Relaxed structures from a DFT study of an adlayer of atomic O on N-terminated ε-TaN(10-11)

They can include metastable forms and reference structures, such as a clean host or a free molecule. Learned potentials proposed many of the starting structures, and made any amorphous part.

A slab (N48O20Ta48), relaxed in rev-vdW-DF2 with the first 56 atoms held:
116
Lattice="10.7408 0 0 0 10.4199 0 0 0 25" pbc="T T F"
N 3.712 1.023 6
N 9.083 3.628 6
N 3.712 6.233 6
N 9.083 8.838 6
Ta 5.541 0 6.553
Ta 0.17 2.605 6.553
Ta 5.541 5.21 6.553
Ta 0.17 7.815 6.553
Ta 2.224 0 6.961
N 7.594 0.559 6.961
Ta 7.594 2.605 6.961
N 2.224 3.164 6.961
Ta 2.224 5.21 6.961
N 7.594 5.769 6.961
Ta 7.594 7.815 6.961
N 2.224 8.374 6.961
Ta 9.648 0 7.369
Ta 4.277 2.605 7.369
Ta 9.648 5.21 7.369
Ta 4.277 7.815 7.369
N 0.735 1.023 7.922
N 6.106 3.628 7.922
N 0.735 6.233 7.922
N 6.106 8.838 7.922
N 5.292 1.023 8.447
N 10.662 3.628 8.447
N 5.292 6.233 8.447
N 10.662 8.838 8.447
Ta 7.12 0 9
Ta 1.75 2.605 9
Ta 7.12 5.21 9
Ta 1.75 7.815 9
Ta 3.803 0 9.408
N 9.174 0.559 9.408
Ta 9.174 2.605 9.408
N 3.803 3.164 9.408
Ta 3.803 5.21 9.408
N 9.174 5.769 9.408
Ta 9.174 7.815 9.408
N 3.803 8.374 9.408
Ta 0.486 0 9.816
Ta 5.857 2.605 9.816
Ta 0.486 5.21 9.816
Ta 5.857 7.815 9.816
N 2.315 1.023 10.369
N 7.685 3.628 10.369
N 2.315 6.233 10.369
N 7.685 8.838 10.369
N 6.872 1.023 10.894
N 1.501 3.628 10.894
N 6.872 6.233 10.894
N 1.501 8.838 10.894
Ta 8.7 0 11.447
Ta 3.33 2.605 11.447
Ta 8.7 5.21 11.447
Ta 3.33 7.815 11.447
N 0.031 0.573 11.842
N 5.398 3.188 11.816
N 0.049 5.799 11.799
Ta 10.73 7.858 11.845
N 5.406 8.386 11.823
Ta 5.368 0.019 11.889
Ta 10.731 2.641 11.888
Ta 5.363 5.252 11.89
Ta 7.514 2.589 12.224
Ta 2.138 5.162 12.236
Ta 2.102 10.385 12.248
Ta 7.461 7.781 12.282
N 3.884 1.081 12.783
N 9.271 3.718 12.777
N 3.87 6.295 12.778
N 9.234 8.896 12.764
N 8.339 1.001 13.268
N 2.937 3.434 13.519
N 8.385 6.085 13.477
N 2.887 8.647 13.455
Ta 4.964 2.611 13.904
Ta 10.408 5.201 13.853
O 10.621 7.296 13.944
Ta 4.977 7.748 13.89
Ta 10.229 0.013 13.969
N 6.984 3.264 14.031
N 1.613 0.62 14.054
O 10.463 2.046 14.119
O 5.109 4.663 14.099
N 1.637 5.795 14.084
O 5.126 9.8 14.055
N 6.93 8.284 14.178
Ta 3.348 0.038 14.944
Ta 8.836 7.755 14.905
Ta 8.587 2.62 15.01
Ta 3.244 5.158 15.044
Ta 1.58 2.486 15.068
Ta 6.951 5.185 15.08
Ta 1.644 7.753 15.159
O 8.694 9.655 15.219
N 5.125 1.233 15.371
Ta 6.756 10.198 15.387
N 10.256 3.921 15.526
N 0.27 9.268 15.525
N 4.84 6.441 15.568
O 5.06 2.55 15.896
O 10.207 5.253 15.896
O 4.7 7.746 15.905
O 0.09 0.034 16.069
O 2.679 1.435 16.143
O 7.829 1.355 16.078
O 2.573 3.883 16.141
O 7.925 6.653 16.051
O 2.7 9.153 16.078
O 7.882 4.055 16.202
O 2.435 6.543 16.302
O 10.473 8.066 16.252
O 0.195 3.043 16.396
O 5.597 5.609 16.445
O 6.356 9.475 16.893

A slab (N48O20Ta48), relaxed in rev-vdW-DF2 with the first 56 atoms held:
116
Lattice="10.7408 0 0 0 10.4199 0 0 0 25" pbc="T T F"
N 3.712 1.023 6
N 9.083 3.628 6
N 3.712 6.233 6
N 9.083 8.838 6
Ta 5.541 0 6.553
Ta 0.17 2.605 6.553
Ta 5.541 5.21 6.553
Ta 0.17 7.815 6.553
Ta 2.224 0 6.961
N 7.594 0.559 6.961
Ta 7.594 2.605 6.961
N 2.224 3.164 6.961
Ta 2.224 5.21 6.961
N 7.594 5.769 6.961
Ta 7.594 7.815 6.961
N 2.224 8.374 6.961
Ta 9.648 0 7.369
Ta 4.277 2.605 7.369
Ta 9.648 5.21 7.369
Ta 4.277 7.815 7.369
N 0.735 1.023 7.922
N 6.106 3.628 7.922
N 0.735 6.233 7.922
N 6.106 8.838 7.922
N 5.292 1.023 8.447
N 10.662 3.628 8.447
N 5.292 6.233 8.447
N 10.662 8.838 8.447
Ta 7.12 0 9
Ta 1.75 2.605 9
Ta 7.12 5.21 9
Ta 1.75 7.815 9
Ta 3.803 0 9.408
N 9.174 0.559 9.408
Ta 9.174 2.605 9.408
N 3.803 3.164 9.408
Ta 3.803 5.21 9.408
N 9.174 5.769 9.408
Ta 9.174 7.815 9.408
N 3.803 8.374 9.408
Ta 0.486 0 9.816
Ta 5.857 2.605 9.816
Ta 0.486 5.21 9.816
Ta 5.857 7.815 9.816
N 2.315 1.023 10.369
N 7.685 3.628 10.369
N 2.315 6.233 10.369
N 7.685 8.838 10.369
N 6.872 1.023 10.894
N 1.501 3.628 10.894
N 6.872 6.233 10.894
N 1.501 8.838 10.894
Ta 8.7 0 11.447
Ta 3.33 2.605 11.447
Ta 8.7 5.21 11.447
Ta 3.33 7.815 11.447
N 0.04 0.579 11.836
Ta 5.325 5.244 11.799
N 5.412 8.344 11.781
Ta 5.378 0.004 11.877
Ta 10.715 2.649 11.899
N 5.355 3.207 11.879
N 0.084 5.783 11.852
Ta 0.008 7.841 11.861
Ta 2.127 10.362 12.237
Ta 7.408 2.583 12.3
Ta 7.5 7.804 12.261
Ta 2.127 5.122 12.493
N 9.281 8.896 12.636
N 3.869 1.065 12.725
N 3.893 6.252 12.722
N 9.207 3.686 12.812
N 8.36 0.951 13.342
N 8.41 6.138 13.317
N 3.019 8.753 13.273
N 2.762 3.259 13.37
Ta 10.366 5.182 13.847
Ta 4.797 2.548 13.946
Ta 4.862 7.788 13.855
O 5.167 9.829 13.891
Ta 10.273 10.328 13.926
O 10.512 1.981 14.035
N 1.591 0.418 14.082
O 10.429 7.248 14.18
N 6.873 8.138 14.223
N 6.829 3.122 14.268
N 1.63 5.77 14.429
Ta 7.125 10.215 14.523
O 4.783 4.572 14.626
Ta 8.592 2.529 15.043
O 8.797 9.206 15.027
Ta 3.207 10.03 15.045
Ta 1.552 2.269 15.117
Ta 8.47 7.184 15.079
N 4.824 1.06 15.503
N 10.171 3.866 15.476
N 4.25 7.011 15.535
N 0.165 9.309 15.658
O 4.513 8.39 15.809
O 8.334 0.926 15.872
O 7.145 6.016 15.904
Ta 0.799 7.22 15.898
O 2.114 8.676 15.879
O 5.995 0.487 15.991
O 4.689 2.351 15.995
O 2.469 3.67 16.016
Ta 6.262 4.368 16.005
O 10.006 5.163 15.97
Ta 3.287 5.341 16.135
O 2.418 1.028 16.251
O 0.052 2.932 16.332
O 0.028 10.363 16.266
O 7.767 3.417 16.62
O 9.733 7.336 16.616
O 1.939 6.244 17.136
O 4.817 4.776 17.212

A slab (N48O24Ta48), relaxed in rev-vdW-DF2 with the first 56 atoms held:
120
Lattice="10.7408 0 0 0 10.4199 0 0 0 25" pbc="T T F"
N 3.712 1.023 6
N 9.083 3.628 6
N 3.712 6.233 6
N 9.083 8.838 6
Ta 5.541 0 6.553
Ta 0.17 2.605 6.553
Ta 5.541 5.21 6.553
Ta 0.17 7.815 6.553
Ta 2.224 0 6.961
N 7.594 0.559 6.961
Ta 7.594 2.605 6.961
N 2.224 3.164 6.961
Ta 2.224 5.21 6.961
N 7.594 5.769 6.961
Ta 7.594 7.815 6.961
N 2.224 8.374 6.961
Ta 9.648 0 7.369
Ta 4.277 2.605 7.369
Ta 9.648 5.21 7.369
Ta 4.277 7.815 7.369
N 0.735 1.023 7.922
N 6.106 3.628 7.922
N 0.735 6.233 7.922
N 6.106 8.838 7.922
N 5.292 1.023 8.447
N 10.662 3.628 8.447
N 5.292 6.233 8.447
N 10.662 8.838 8.447
Ta 7.12 0 9
Ta 1.75 2.605 9
Ta 7.12 5.21 9
Ta 1.75 7.815 9
Ta 3.803 0 9.408
N 9.174 0.559 9.408
Ta 9.174 2.605 9.408
N 3.803 3.164 9.408
Ta 3.803 5.21 9.408
N 9.174 5.769 9.408
Ta 9.174 7.815 9.408
N 3.803 8.374 9.408
Ta 0.486 0 9.816
Ta 5.857 2.605 9.816
Ta 0.486 5.21 9.816
Ta 5.857 7.815 9.816
N 2.315 1.023 10.369
N 7.685 3.628 10.369
N 2.315 6.233 10.369
N 7.685 8.838 10.369
N 6.872 1.023 10.894
N 1.501 3.628 10.894
N 6.872 6.233 10.894
N 1.501 8.838 10.894
Ta 8.7 0 11.447
Ta 3.33 2.605 11.447
Ta 8.7 5.21 11.447
Ta 3.33 7.815 11.447
N 0.041 5.749 11.721
N 0.011 0.558 11.777
Ta 10.626 7.764 11.814
N 5.432 8.395 11.832
Ta 5.389 0.023 11.918
Ta 10.652 2.623 11.908
N 5.369 3.219 11.879
Ta 5.304 5.245 11.857
Ta 7.394 2.604 12.297
Ta 2.028 5.184 12.331
Ta 2.098 10.416 12.255
Ta 7.542 7.795 12.414
N 9.244 8.927 12.738
N 3.901 1.095 12.772
N 9.061 3.718 12.873
N 3.764 6.252 12.877
N 8.932 6.521 13.062
N 8.105 0.905 13.201
O 6.238 6.308 13.27
N 3.085 8.797 13.313
N 3.007 3.546 13.376
O 0.661 3.984 13.397
O 10.307 1.766 13.872
Ta 5.008 7.779 13.861
Ta 10.285 10.175 13.92
O 5.283 9.828 14.053
N 1.511 0.397 14.171
Ta 4.711 2.553 14.216
Ta 9.936 5.27 14.17
N 1.286 6.298 14.214
N 6.819 3.002 14.252
N 7.128 8.193 14.514
Ta 1.425 2.488 14.63
Ta 8.53 2.099 14.979
O 4.796 4.428 15.014
O 7.926 5.295 14.995
Ta 3.227 10.062 14.959
Ta 2.981 5.43 15.197
O 3.215 1.648 15.283
O 10.496 9.151 15.442
N 10.355 3.144 15.623
O 9.775 6.773 15.587
O 8.356 0.312 15.721
N 5.609 1.213 15.71
N 4.718 6.718 15.657
Ta 6.706 9.703 15.706
Ta 0.888 7.541 15.774
O 2.218 3.926 15.868
O 4.616 8.111 15.872
Ta 6.653 4.242 15.988
O 10.288 4.453 16.061
O 2.163 9.039 16.081
O 5.348 2.447 16.318
O 4.873 0.142 16.364
O 0.335 2.192 16.374
O 5.811 6.225 16.379
Ta 7.951 6.887 16.433
O 7.889 2.908 16.607
O 2.232 6.475 16.638
O 7.179 8.575 17.126
O 7.591 5.38 17.457
N 10.607 7.587 17.86
O 9.307 7.428 17.983
O 0.492 7.855 18.846

A slab (N48O24Ta48), relaxed in rev-vdW-DF2 with the first 56 atoms held:
120
Lattice="10.7408 0 0 0 10.4199 0 0 0 25" pbc="T T F"
N 3.712 1.023 6
N 9.083 3.628 6
N 3.712 6.233 6
N 9.083 8.838 6
Ta 5.541 0 6.553
Ta 0.17 2.605 6.553
Ta 5.541 5.21 6.553
Ta 0.17 7.815 6.553
Ta 2.224 0 6.961
N 7.594 0.559 6.961
Ta 7.594 2.605 6.961
N 2.224 3.164 6.961
Ta 2.224 5.21 6.961
N 7.594 5.769 6.961
Ta 7.594 7.815 6.961
N 2.224 8.374 6.961
Ta 9.648 0 7.369
Ta 4.277 2.605 7.369
Ta 9.648 5.21 7.369
Ta 4.277 7.815 7.369
N 0.735 1.023 7.922
N 6.106 3.628 7.922
N 0.735 6.233 7.922
N 6.106 8.838 7.922
N 5.292 1.023 8.447
N 10.662 3.628 8.447
N 5.292 6.233 8.447
N 10.662 8.838 8.447
Ta 7.12 0 9
Ta 1.75 2.605 9
Ta 7.12 5.21 9
Ta 1.75 7.815 9
Ta 3.803 0 9.408
N 9.174 0.559 9.408
Ta 9.174 2.605 9.408
N 3.803 3.164 9.408
Ta 3.803 5.21 9.408
N 9.174 5.769 9.408
Ta 9.174 7.815 9.408
N 3.803 8.374 9.408
Ta 0.486 0 9.816
Ta 5.857 2.605 9.816
Ta 0.486 5.21 9.816
Ta 5.857 7.815 9.816
N 2.315 1.023 10.369
N 7.685 3.628 10.369
N 2.315 6.233 10.369
N 7.685 8.838 10.369
N 6.872 1.023 10.894
N 1.501 3.628 10.894
N 6.872 6.233 10.894
N 1.501 8.838 10.894
Ta 8.7 0 11.447
Ta 3.33 2.605 11.447
Ta 8.7 5.21 11.447
Ta 3.33 7.815 11.447
N 0.045 5.742 11.697
N 0.002 0.578 11.793
Ta 10.63 7.748 11.826
N 5.432 8.418 11.841
Ta 5.376 0.042 11.894
Ta 10.648 2.641 11.936
N 5.366 3.206 11.876
Ta 5.312 5.247 11.936
Ta 2.082 10.412 12.242
Ta 7.407 2.581 12.292
Ta 2.001 5.207 12.349
Ta 7.577 7.798 12.419
N 3.873 1.081 12.734
N 9.273 8.934 12.739
N 9.054 3.724 12.822
N 3.755 6.282 12.936
N 8.942 6.491 13.046
N 8.2 0.888 13.237
O 6.284 6.388 13.244
N 2.983 3.54 13.316
N 3.076 8.798 13.307
O 0.647 4.005 13.465
Ta 5.027 7.801 13.87
Ta 10.245 10.242 13.919
O 10.328 1.859 13.986
O 5.265 9.864 14.041
Ta 4.779 2.54 14.06
N 1.502 0.4 14.157
N 6.845 2.994 14.232
N 1.25 6.297 14.209
Ta 9.887 5.218 14.296
Ta 1.584 2.46 14.511
O 4.95 4.531 14.512
N 7.191 8.316 14.488
Ta 3.217 10.056 14.925
Ta 8.471 2.166 15.027
O 7.821 5.355 14.998
O 3.241 1.647 15.181
Ta 3.088 5.469 15.192
O 10.518 9.241 15.449
O 9.697 6.926 15.471
N 5.559 1.33 15.698
N 9.986 3.445 15.734
Ta 0.862 7.556 15.727
Ta 6.663 9.793 15.693
O 8.311 0.422 15.826
O 2.475 3.925 15.813
N 5.445 6.878 15.772
O 4.858 8.201 15.917
Ta 6.501 4.301 15.974
O 0.395 2.739 16.083
O 2.202 9.028 16.066
O 5.216 2.596 16.245
O 4.834 0.262 16.336
O 10.02 4.691 16.259
Ta 7.864 7.01 16.317
O 4.724 5.899 16.475
O 7.69 3.01 16.643
O 2.219 6.518 16.595
O 7.17 8.664 17.103
O 7.126 5.612 17.34
N 10.53 7.49 17.811
O 9.224 7.329 17.919
O 0.404 7.69 18.819

A slab (N48O24Ta48), relaxed in rev-vdW-DF2 with the first 56 atoms held:
120
Lattice="10.7408 0 0 0 10.4199 0 0 0 25" pbc="T T F"
N 3.712 1.023 6
N 9.083 3.628 6
N 3.712 6.233 6
N 9.083 8.838 6
Ta 5.541 0 6.553
Ta 0.17 2.605 6.553
Ta 5.541 5.21 6.553
Ta 0.17 7.815 6.553
Ta 2.224 0 6.961
N 7.594 0.559 6.961
Ta 7.594 2.605 6.961
N 2.224 3.164 6.961
Ta 2.224 5.21 6.961
N 7.594 5.769 6.961
Ta 7.594 7.815 6.961
N 2.224 8.374 6.961
Ta 9.648 0 7.369
Ta 4.277 2.605 7.369
Ta 9.648 5.21 7.369
Ta 4.277 7.815 7.369
N 0.735 1.023 7.922
N 6.106 3.628 7.922
N 0.735 6.233 7.922
N 6.106 8.838 7.922
N 5.292 1.023 8.447
N 10.662 3.628 8.447
N 5.292 6.233 8.447
N 10.662 8.838 8.447
Ta 7.12 0 9
Ta 1.75 2.605 9
Ta 7.12 5.21 9
Ta 1.75 7.815 9
Ta 3.803 0 9.408
N 9.174 0.559 9.408
Ta 9.174 2.605 9.408
N 3.803 3.164 9.408
Ta 3.803 5.21 9.408
N 9.174 5.769 9.408
Ta 9.174 7.815 9.408
N 3.803 8.374 9.408
Ta 0.486 0 9.816
Ta 5.857 2.605 9.816
Ta 0.486 5.21 9.816
Ta 5.857 7.815 9.816
N 2.315 1.023 10.369
N 7.685 3.628 10.369
N 2.315 6.233 10.369
N 7.685 8.838 10.369
N 6.872 1.023 10.894
N 1.501 3.628 10.894
N 6.872 6.233 10.894
N 1.501 8.838 10.894
Ta 8.7 0 11.447
Ta 3.33 2.605 11.447
Ta 8.7 5.21 11.447
Ta 3.33 7.815 11.447
N 0.045 5.742 11.697
N 0.001 0.579 11.793
Ta 10.63 7.748 11.826
N 5.432 8.418 11.841
Ta 5.376 0.042 11.894
Ta 10.648 2.642 11.936
N 5.366 3.206 11.875
Ta 5.312 5.248 11.937
Ta 2.082 10.413 12.242
Ta 7.406 2.581 12.292
Ta 2.001 5.208 12.35
Ta 7.577 7.798 12.419
N 3.873 1.081 12.735
N 9.273 8.935 12.739
N 9.054 3.724 12.823
N 3.755 6.283 12.937
N 8.943 6.492 13.046
N 8.2 0.889 13.237
O 6.285 6.388 13.244
N 2.982 3.54 13.315
N 3.076 8.799 13.306
O 0.646 4.007 13.466
Ta 5.028 7.802 13.87
Ta 10.245 10.242 13.919
O 10.328 1.859 13.984
O 5.266 9.864 14.041
Ta 4.779 2.54 14.06
N 1.502 0.401 14.156
N 6.844 2.995 14.232
N 1.252 6.299 14.209
Ta 9.885 5.218 14.296
Ta 1.584 2.461 14.511
O 4.95 4.532 14.511
N 7.192 8.317 14.488
Ta 3.217 10.057 14.924
Ta 8.472 2.167 15.026
O 7.822 5.355 14.998
O 3.24 1.647 15.182
Ta 3.089 5.471 15.192
O 10.517 9.241 15.449
O 9.698 6.925 15.474
N 5.559 1.331 15.697
N 9.986 3.443 15.738
Ta 0.863 7.557 15.727
Ta 6.664 9.795 15.692
O 8.313 0.423 15.825
O 2.472 3.927 15.812
N 5.446 6.878 15.772
O 4.859 8.2 15.917
Ta 6.5 4.302 15.974
O 0.395 2.736 16.083
O 2.203 9.028 16.065
O 5.215 2.597 16.245
O 4.835 0.262 16.335
O 10.024 4.69 16.259
Ta 7.864 7.011 16.318
O 4.725 5.897 16.476
O 7.689 3.011 16.642
O 2.219 6.519 16.596
O 7.169 8.666 17.103
O 7.127 5.613 17.34
N 10.53 7.494 17.814
O 9.223 7.334 17.92
O 0.402 7.694 18.822

A slab (N48O24Ta48), relaxed in rev-vdW-DF2 with the first 56 atoms held:
120
Lattice="10.7408 0 0 0 10.4199 0 0 0 25" pbc="T T F"
N 3.712 1.023 6
N 9.083 3.628 6
N 3.712 6.233 6
N 9.083 8.838 6
Ta 5.541 0 6.553
Ta 0.17 2.605 6.553
Ta 5.541 5.21 6.553
Ta 0.17 7.815 6.553
Ta 2.224 0 6.961
N 7.594 0.559 6.961
Ta 7.594 2.605 6.961
N 2.224 3.164 6.961
Ta 2.224 5.21 6.961
N 7.594 5.769 6.961
Ta 7.594 7.815 6.961
N 2.224 8.374 6.961
Ta 9.648 0 7.369
Ta 4.277 2.605 7.369
Ta 9.648 5.21 7.369
Ta 4.277 7.815 7.369
N 0.735 1.023 7.922
N 6.106 3.628 7.922
N 0.735 6.233 7.922
N 6.106 8.838 7.922
N 5.292 1.023 8.447
N 10.662 3.628 8.447
N 5.292 6.233 8.447
N 10.662 8.838 8.447
Ta 7.12 0 9
Ta 1.75 2.605 9
Ta 7.12 5.21 9
Ta 1.75 7.815 9
Ta 3.803 0 9.408
N 9.174 0.559 9.408
Ta 9.174 2.605 9.408
N 3.803 3.164 9.408
Ta 3.803 5.21 9.408
N 9.174 5.769 9.408
Ta 9.174 7.815 9.408
N 3.803 8.374 9.408
Ta 0.486 0 9.816
Ta 5.857 2.605 9.816
Ta 0.486 5.21 9.816
Ta 5.857 7.815 9.816
N 2.315 1.023 10.369
N 7.685 3.628 10.369
N 2.315 6.233 10.369
N 7.685 8.838 10.369
N 6.872 1.023 10.894
N 1.501 3.628 10.894
N 6.872 6.233 10.894
N 1.501 8.838 10.894
Ta 8.7 0 11.447
Ta 3.33 2.605 11.447
Ta 8.7 5.21 11.447
Ta 3.33 7.815 11.447
N 0.043 5.767 11.704
N 0.011 0.557 11.775
Ta 10.626 7.772 11.809
N 5.434 8.386 11.835
Ta 5.38 0.015 11.911
Ta 10.649 2.629 11.896
N 5.36 3.219 11.892
Ta 5.302 5.246 11.85
Ta 7.389 2.595 12.318
Ta 2.021 5.197 12.334
Ta 2.096 10.414 12.257
Ta 7.545 7.788 12.422
N 9.243 8.928 12.737
N 3.898 1.091 12.768
N 9.048 3.719 12.856
N 3.769 6.247 12.853
N 8.939 6.51 13.072
N 8.176 0.921 13.215
O 6.24 6.284 13.275
N 3.078 8.791 13.311
N 2.973 3.533 13.406
O 0.643 4.008 13.375
O 10.367 1.808 13.84
Ta 5.002 7.756 13.862
Ta 10.269 10.193 13.923
O 5.276 9.812 14.052
N 1.51 0.393 14.172
Ta 4.731 2.525 14.215
Ta 9.881 5.242 14.206
N 6.813 2.986 14.258
N 1.305 6.268 14.254
N 7.116 8.175 14.507
Ta 1.477 2.503 14.567
Ta 8.633 2.111 15.008
O 4.75 4.386 15.046
O 7.937 5.259 15.004
Ta 3.219 10.036 14.961
O 3.213 1.634 15.278
Ta 2.931 5.359 15.269
O 10.513 9.139 15.422
N 10.426 3.26 15.543
N 4.682 6.682 15.647
O 9.748 6.793 15.585
O 8.35 0.276 15.694
N 5.606 1.189 15.713
Ta 6.711 9.699 15.697
Ta 0.872 7.518 15.792
O 2.164 3.835 15.945
O 4.591 8.075 15.862
Ta 6.637 4.204 15.985
O 10.342 4.504 16.121
O 2.16 9.005 16.084
O 10.438 2.093 16.321
O 5.355 2.417 16.332
O 4.862 0.121 16.361
O 5.792 6.194 16.356
Ta 7.926 6.876 16.438
O 7.898 2.916 16.607
O 2.201 6.426 16.685
O 7.157 8.556 17.122
O 7.568 5.368 17.455
N 10.578 7.575 17.872
O 9.282 7.406 17.997
O 0.463 7.851 18.857

A slab (N48O24Ta48), relaxed in rev-vdW-DF2 with the first 56 atoms held:
120
Lattice="10.7408 0 0 0 10.4199 0 0 0 25" pbc="T T F"
N 3.712 1.023 6
N 9.083 3.628 6
N 3.712 6.233 6
N 9.083 8.838 6
Ta 5.541 0 6.553
Ta 0.17 2.605 6.553
Ta 5.541 5.21 6.553
Ta 0.17 7.815 6.553
Ta 2.224 0 6.961
N 7.594 0.559 6.961
Ta 7.594 2.605 6.961
N 2.224 3.164 6.961
Ta 2.224 5.21 6.961
N 7.594 5.769 6.961
Ta 7.594 7.815 6.961
N 2.224 8.374 6.961
Ta 9.648 0 7.369
Ta 4.277 2.605 7.369
Ta 9.648 5.21 7.369
Ta 4.277 7.815 7.369
N 0.735 1.023 7.922
N 6.106 3.628 7.922
N 0.735 6.233 7.922
N 6.106 8.838 7.922
N 5.292 1.023 8.447
N 10.662 3.628 8.447
N 5.292 6.233 8.447
N 10.662 8.838 8.447
Ta 7.12 0 9
Ta 1.75 2.605 9
Ta 7.12 5.21 9
Ta 1.75 7.815 9
Ta 3.803 0 9.408
N 9.174 0.559 9.408
Ta 9.174 2.605 9.408
N 3.803 3.164 9.408
Ta 3.803 5.21 9.408
N 9.174 5.769 9.408
Ta 9.174 7.815 9.408
N 3.803 8.374 9.408
Ta 0.486 0 9.816
Ta 5.857 2.605 9.816
Ta 0.486 5.21 9.816
Ta 5.857 7.815 9.816
N 2.315 1.023 10.369
N 7.685 3.628 10.369
N 2.315 6.233 10.369
N 7.685 8.838 10.369
N 6.872 1.023 10.894
N 1.501 3.628 10.894
N 6.872 6.233 10.894
N 1.501 8.838 10.894
Ta 8.7 0 11.447
Ta 3.33 2.605 11.447
Ta 8.7 5.21 11.447
Ta 3.33 7.815 11.447
N 10.736 0.548 11.835
Ta 5.338 5.225 11.803
N 0.041 5.846 11.807
Ta 10.713 7.856 11.783
Ta 5.416 0.007 11.923
Ta 10.667 2.613 11.884
N 5.371 3.208 11.873
N 5.428 8.354 11.889
Ta 2.045 0.007 12.292
Ta 7.436 2.632 12.28
Ta 2.141 5.205 12.255
Ta 7.544 7.787 12.285
N 9.258 8.867 12.648
N 3.922 1.058 12.842
N 9.142 3.714 12.797
N 3.883 6.266 12.776
N 8.642 6.248 13.21
N 8.153 0.985 13.327
O 0.792 3.938 13.265
N 3.079 3.587 13.359
N 2.97 8.763 13.515
O 6.253 6.294 13.8
O 10.334 1.922 13.949
N 1.553 6.176 14.003
Ta 4.838 7.782 13.967
Ta 10.181 10.275 13.995
Ta 4.814 2.702 14.121
Ta 10.34 5.355 14.086
O 5.419 9.801 14.089
N 1.528 0.514 14.167
N 6.885 3.31 14.162
N 6.879 7.636 14.279
Ta 1.468 2.564 14.628
O 8.36 5.729 14.593
O 8.454 9.368 14.835
Ta 3.467 0.005 14.911
O 4.818 4.549 14.944
O 10.273 7.231 14.936
Ta 8.553 2.508 15.015
Ta 1.423 8.063 15.115
Ta 2.97 5.444 15.215
O 3.194 1.893 15.295
N 5.512 1.33 15.638
N 10.189 3.757 15.564
Ta 6.753 4.89 15.646
Ta 6.898 10.168 15.628
N 4.52 6.714 15.839
O 4.477 8.081 15.927
O 2.194 4.001 15.965
Ta 8.495 7.602 15.996
N 10.704 9.303 16.011
O 10.512 0.183 16.057
O 10.355 4.986 16.104
O 2.443 9.448 16.105
O 8.039 1.124 16.229
O 5.354 2.525 16.178
O 0.16 2.691 16.197
O 4.895 0.227 16.427
O 2.062 6.819 16.35
O 7.834 3.64 16.493
O 5.605 6.253 16.535
O 7.897 6.125 16.899
O 9.836 8.627 16.949
O 7.101 8.796 16.863
